Relaxed structures: amorphous Co44Fe33B23

A learned potential made each cell by melting and quenching, and DFT then relaxed it at 0 K.

A cell of the glass, with its volume free (B23Co43Fe32), relaxed in r2SCAN:
98
Lattice="9.8917 0 0 0 9.8917 0 0 0 9.8917" pbc="T T T"
Fe 4.017 2.164 0.04
Fe 0.787 7.078 0.148
Fe 5.678 6.113 0.23
B 2.972 6.517 0.222
B 3.206 0.039 0.29
Fe 0.382 4.208 0.434
Co 3.672 4.6 0.378
B 2.012 1.363 0.526
Co 6.164 3.446 0.666
Co 8.425 2.514 0.753
Fe 5.939 1.016 0.957
Co 4.843 8.699 0.981
Co 8.479 0.267 1.079
Fe 0.835 9.558 1.106
B 0.478 1.973 1.392
Fe 7.877 4.91 1.396
Fe 8.54 7.757 1.374
Fe 2.686 8.113 1.625
Fe 2.274 3.079 1.725
Fe 1.841 5.554 1.801
B 9.681 5.826 1.761
Fe 4.205 6.407 2.088
Fe 3.465 0.778 2.174
Co 6.412 7.317 2.309
Co 4.677 2.911 2.413
B 3.462 4.531 2.481
Co 0.56 7.49 2.615
Co 6.93 9.526 2.6
Fe 5.968 4.892 2.762
Fe 7.136 2.526 2.88
Fe 9.707 3.75 2.852
Fe 9.214 1.235 3.12
Co 1.556 1.715 3.443
Co 8.364 6.229 3.399
Co 4.336 8.537 3.477
Fe 1.668 9.266 3.538
B 0.664 5.738 3.59
Co 5.382 0.869 3.704
B 7.749 4.334 3.825
Fe 8.809 8.757 3.778
B 5.256 6.641 3.927
Fe 2.604 6.818 3.872
B 3.628 2.101 4.025
Co 1.897 4.165 4.123
B 3.408 0.322 4.238
Co 4.175 4.95 4.25
Fe 6.437 8.27 4.681
Fe 7.576 0.893 4.866
Co 5.525 2.925 4.942
Co 9.462 5.014 5.12
Co 6.527 5.374 5.149
Co 0.456 7.552 5.098
Fe 0.349 0.279 5.303
Co 0.244 2.644 5.306
B 3.464 3.258 5.347
Co 7.88 3.205 5.625
Co 2.656 8.63 5.596
Fe 2.52 1.409 5.739
Co 8.05 6.987 5.766
Fe 4.513 7.052 5.832
Co 4.681 9.846 5.898
Fe 2.213 5.894 6.035
Co 4.432 4.633 6.498
Fe 8.453 9.08 6.488
Co 2.066 3.608 6.725
Fe 6.323 1.395 6.832
B 6.39 4.116 6.781
B 0.531 4.927 6.86
Co 8.879 1.355 7.056
B 1.063 1.757 7.188
Co 8.337 5.121 7.247
Fe 6.242 8.606 7.167
Co 4.133 2.252 7.327
B 2.401 7.498 7.305
Fe 0.182 6.988 7.391
B 3.985 8.428 7.425
Co 1.001 9.271 7.389
Co 6.275 6.265 7.688
B 7.967 7.413 7.79
Co 9.823 3.383 7.892
Co 7.421 3.018 8.204
B 3.337 4.214 8.19
Co 3.892 6.264 8.243
Co 2.542 0.753 8.363
Co 1.648 5.417 8.539
Co 5.273 4.055 8.556
Co 4.878 0.059 8.697
B 5.768 1.991 8.824
Co 7.421 0.648 8.873
B 4.967 7.857 8.874
Fe 9.143 8.82 8.921
Co 1.981 2.954 9.029
B 7.015 4.858 9.087
Co 2.848 8.29 9.123
Fe 0.158 1.318 9.182
B 8.564 4.169 9.295
Co 8.482 6.287 9.391
Co 6.844 8.261 9.636

A cell of the glass, with its volume free (B23Co45Fe34), relaxed in r2SCAN:
102
Lattice="10.0483 0 0 0 10.0483 0 0 0 10.0483" pbc="T T T"
Co 0.859 8.516 0.18
Fe 6.788 8.64 0.201
Co 4.105 3.531 0.285
Co 3.279 8.923 0.44
Co 9.173 2.072 0.496
Fe 6.673 3.36 0.605
Co 7.053 0.97 0.787
Co 8.996 4.472 0.81
B 5.14 9.375 1.015
Fe 7.354 6.179 1.095
Fe 9.098 9.633 1.298
B 2.135 0.122 1.451
Fe 4.815 1.412 1.479
B 4.146 5.488 1.502
Co 4.992 7.413 1.635
Co 2.39 4.572 1.672
B 0.553 5.251 1.745
Co 2.564 2.12 1.834
Fe 2.383 7.115 1.762
B 7.843 8.094 1.838
B 0.694 1.118 1.896
Fe 9.704 7.147 1.93
B 8.349 2.991 2.179
Co 0.368 3.227 2.458
B 5.567 5.757 2.591
Co 3.839 9.567 2.625
Co 4.661 3.648 2.668
Co 6.956 4.357 2.666
Co 6.5 9.435 2.684
Co 1.032 9.191 2.851
Co 9.042 1.233 2.996
Co 6.582 1.939 2.998
Co 9.065 5.089 3.144
Fe 7.235 6.906 3.432
Fe 3.678 5.616 3.626
Fe 1.251 5.968 3.642
Fe 8.707 8.801 3.696
Fe 2.368 3.607 3.825
Co 1.311 1.493 3.945
Co 3.848 1.775 4.011
B 9.444 6.823 4.096
Fe 4.903 7.618 4.089
Co 8.012 3.3 4.542
Fe 5.254 0.035 4.649
B 0.001 0.078 4.61
Co 5.821 5.159 4.644
Fe 2.731 9.638 4.644
Fe 7.669 0.702 4.837
Co 0.264 4.023 4.874
Co 2.758 7.265 5.016
Co 0.589 8.262 5.134
Fe 5.916 2.367 5.199
Co 8.054 5.609 5.304
B 8.748 7.584 5.466
Fe 6.829 8.407 5.505
Co 9.635 1.856 5.57
Fe 4.145 3.706 5.568
B 4.181 6.032 5.745
Co 2.363 5.006 5.858
Fe 1.861 2.569 6.107
Fe 0.305 6.112 6.119
Co 1.271 0.257 6.368
B 7.844 2.262 6.415
B 2.203 8.507 6.425
Fe 8.978 9.538 6.542
Co 4.491 8.616 6.562
Fe 3.909 1.085 6.73
Co 6.68 4.073 6.698
Fe 6.385 0.75 6.925
Co 9.026 3.942 6.882
Fe 5.918 6.467 6.857
B 5.107 2.868 7.251
Co 8.249 7.013 7.3
Co 2.702 6.787 7.435
Fe 4.355 4.914 7.681
Fe 0.478 7.908 7.823
Co 1.211 4.583 7.871
Fe 6.76 8.678 7.914
Co 0.099 2.063 7.994
B 1.967 1.229 8.062
Co 3.052 3.041 8.107
B 9.537 5.686 8.121
B 0.572 10.041 8.198
Fe 2.614 9.263 8.261
Co 7.752 2.434 8.498
B 6.013 3.859 8.614
Co 7.698 5.05 8.812
B 6.812 0.525 8.929
B 9.478 3.925 8.923
Co 4.633 7.436 8.872
Co 4.91 9.794 8.925
Co 5.372 2.01 9.004
B 6.812 6.879 8.969
Fe 8.766 9.943 8.976
B 2.368 7.46 9.363
Fe 3.069 5.535 9.622
Co 8.767 7.417 9.639
Co 3.243 1.274 9.684
Fe 0.763 6.007 9.83
Fe 5.511 5.498 9.891
Co 1.012 0.8 9.957
Fe 1.306 3.317 10.013

A cell of the glass, with its volume free (B23Co43Fe32), relaxed in r2SCAN:
98
Lattice="9.8915 0 0 0 9.8915 0 0 0 9.8915" pbc="T T T"
B 7.325 3.363 0.168
Fe 1.943 9.685 0.237
Co 1.552 3.468 0.43
Fe 6.776 9.083 0.539
Co 4.461 9.662 0.499
Fe 6.533 6.556 0.679
B 4.552 7.713 0.737
Fe 7.647 1.422 1.049
Fe 0.302 5.372 1.144
Co 8.765 7.316 1.325
B 0.468 8.627 1.322
Fe 0.134 1.394 1.389
Fe 3.855 3.553 1.431
Co 2.517 7.674 1.377
B 4.46 1.544 1.603
Co 8.787 3.509 1.731
Co 4.493 5.966 1.706
Co 6.137 3.061 2.048
B 8.035 5.441 1.955
Co 2.27 1.818 2.06
Fe 8.602 9.405 2.326
B 0.951 3.549 2.35
Co 2.286 5.41 2.393
Fe 5.876 7.89 2.526
B 6.371 5.711 2.608
Fe 3.689 9.611 2.63
Co 6.085 0.56 2.744
Co 1.363 9.43 2.946
Fe 0.615 7.273 3.032
Fe 8.066 1.86 3.418
Fe 4.815 4.499 3.546
Co 9.875 4.984 3.487
Co 4.033 1.816 3.638
Fe 7.978 6.924 3.622
Co 3.373 7.413 3.62
B 0.045 0.744 3.71
Fe 2.507 3.71 3.831
Co 7.481 4.436 3.791
B 7.202 8.926 3.789
B 1.979 1.245 3.971
Fe 0.313 2.675 4.231
B 1.666 6.01 4.325
Co 6.048 2.545 4.511
Co 5.769 6.439 4.578
Fe 5.246 8.926 4.561
Co 9.13 8.969 4.574
Co 3.078 9.629 4.933
Co 7.106 0.496 5.189
B 4.225 3.178 5.179
B 9.008 1.193 5.272
B 9.227 4.361 5.28
Fe 3.54 5.798 5.286
Co 9.666 6.522 5.387
Co 1.845 7.781 5.477
Fe 0.984 0.312 5.729
Co 2.466 2.264 5.702
Co 1.326 4.574 5.701
Co 7.918 2.943 5.833
Fe 4.644 1.1 5.857
Fe 7.319 7.953 5.883
Fe 7.549 5.507 6.043
Co 5.547 4.407 6.124
B 0.033 8.292 6.263
B 3.237 4.095 6.352
B 5.882 9.459 6.494
Co 4.602 7.771 6.624
Fe 0.136 2.486 6.754
B 2.895 8.827 7.008
Co 8.837 9.872 6.997
Fe 6.446 1.567 7.214
Co 9.371 4.767 7.321
Fe 1.725 6.321 7.4
Co 2.557 0.882 7.497
Co 4.339 2.806 7.579
Fe 8.961 7.182 7.689
Co 4.013 5.379 7.789
Co 1.068 8.858 7.859
Fe 1.932 3.6 7.965
Co 7.088 3.79 8.033
Co 6.424 6.406 8.038
Co 4.647 0.051 8.084
Fe 6.966 8.862 8.103
Fe 8.139 1.455 8.724
Co 0.695 1.296 8.756
Co 3.236 7.86 8.839
B 0.675 5.108 8.984
B 5.276 8.087 9.03
Co 9.362 3.307 9.238
B 3.616 3.719 9.24
B 4.739 6.406 9.426
B 7.961 7.514 9.401
Co 8.341 5.433 9.531
Co 3.188 1.77 9.625
Fe 5.624 1.927 9.649
Co 5.476 4.473 9.649
Fe 0.749 7.249 9.581
Co 9.166 9.275 9.569
Fe 2.725 5.564 9.823

A cell of the glass, with its volume free (B23Co45Fe34), relaxed in r2SCAN:
102
Lattice="10.058 0 0 0 10.058 0 0 0 10.058" pbc="T T T"
Fe 9.29 7.609 0.136
Fe 5.301 8.375 0.45
B 3.85 2.916 0.644
Co 7.648 4.332 0.685
Fe 6.11 2.567 0.862
Fe 0.252 3.265 0.913
Fe 2.537 4.559 0.88
Co 8.876 9.76 0.857
Co 0.023 5.499 1.03
B 2.342 0.378 1.107
Co 2.96 8.555 1.195
Co 4.217 1.043 1.305
B 8.156 6.18 1.26
Co 3.961 6.38 1.355
Co 6.709 0.185 1.539
Co 0.57 1.002 1.745
Fe 8.336 2.094 1.762
Co 6.156 5.774 1.893
Co 7.303 7.939 2.012
Co 1.732 6.594 2.124
Fe 0.726 8.748 2.249
Co 4.524 3.823 2.328
Co 2.472 2.436 2.367
Co 4.831 9.221 2.611
Fe 8.617 4.498 2.843
Fe 9.36 6.793 2.927
B 5.289 7.306 3.004
Co 2.556 0.09 3.109
Fe 1.282 4.53 3.058
Fe 8.639 0.117 3.253
Fe 6.263 1.838 3.262
Fe 0.18 2.438 3.512
Co 3.199 7.809 3.502
Co 6.349 4.319 3.742
B 3.03 3.736 3.804
Fe 4.043 5.67 3.908
Fe 6.55 9.26 4.034
B 8.191 8.123 4.079
Co 4.47 0.748 4.307
Co 6.786 6.645 4.315
B 9.882 8.401 4.313
B 1.552 8.653 4.269
Fe 1.225 6.671 4.517
Fe 0.642 0.32 4.588
Co 8.144 2.86 4.565
Fe 2.425 1.982 4.916
Fe 4.613 3.153 4.934
Co 9.988 4.692 4.92
B 8.955 1.211 5.119
B 7.841 4.931 5.087
Fe 4.806 8.154 5.182
Co 2.849 9.533 5.498
Fe 6.423 0.925 5.619
Fe 8.94 6.753 5.553
Fe 2.398 4.596 5.678
Co 8.581 9.408 5.737
Co 0.351 2.512 5.925
Co 2.963 6.957 6.034
Co 6.567 3.554 6.104
Co 5.011 5.694 6.092
Fe 0.672 8.508 6.351
Co 6.718 8.094 6.459
B 9.965 0.657 6.551
Co 4.116 1.297 6.697
Co 8.78 4.102 6.83
Co 8.133 1.666 6.982
Co 7.191 5.822 6.996
B 0.732 4.115 7.065
B 3.911 9.318 7.133
Co 0.757 6.178 7.216
Fe 1.831 0.575 7.402
B 5.999 2.126 7.438
Co 2.441 2.892 7.384
Co 4.624 3.807 7.466
B 7.631 9.651 7.481
Fe 8.651 7.599 7.839
Co 4.871 7.635 7.905
Co 2.412 8.183 7.933
Fe 5.679 10.049 7.893
B 5.565 5.537 8.199
Fe 0.013 2.395 8.319
Fe 3.263 5.717 8.256
Fe 9.462 9.9 8.364
Co 6.925 3.63 8.514
B 0.516 7.982 8.481
Fe 9.109 5.075 8.929
Co 4.711 2.013 9.045
Co 1.358 4.458 8.969
B 3.308 3.632 9.116
Fe 3.608 9.848 9.222
Fe 7.508 1.206 9.271
Co 7.216 8.859 9.362
Co 6.982 6.424 9.54
B 4.949 6.466 9.617
B 3.542 7.566 9.556
B 8.591 2.92 9.712
Fe 2.076 1.985 9.822
Co 1.631 6.869 9.844
Co 4.999 4.51 9.945
Co 1.136 9.449 9.854
B 5.599 0.375 9.962
B 9.635 1.371 10.039
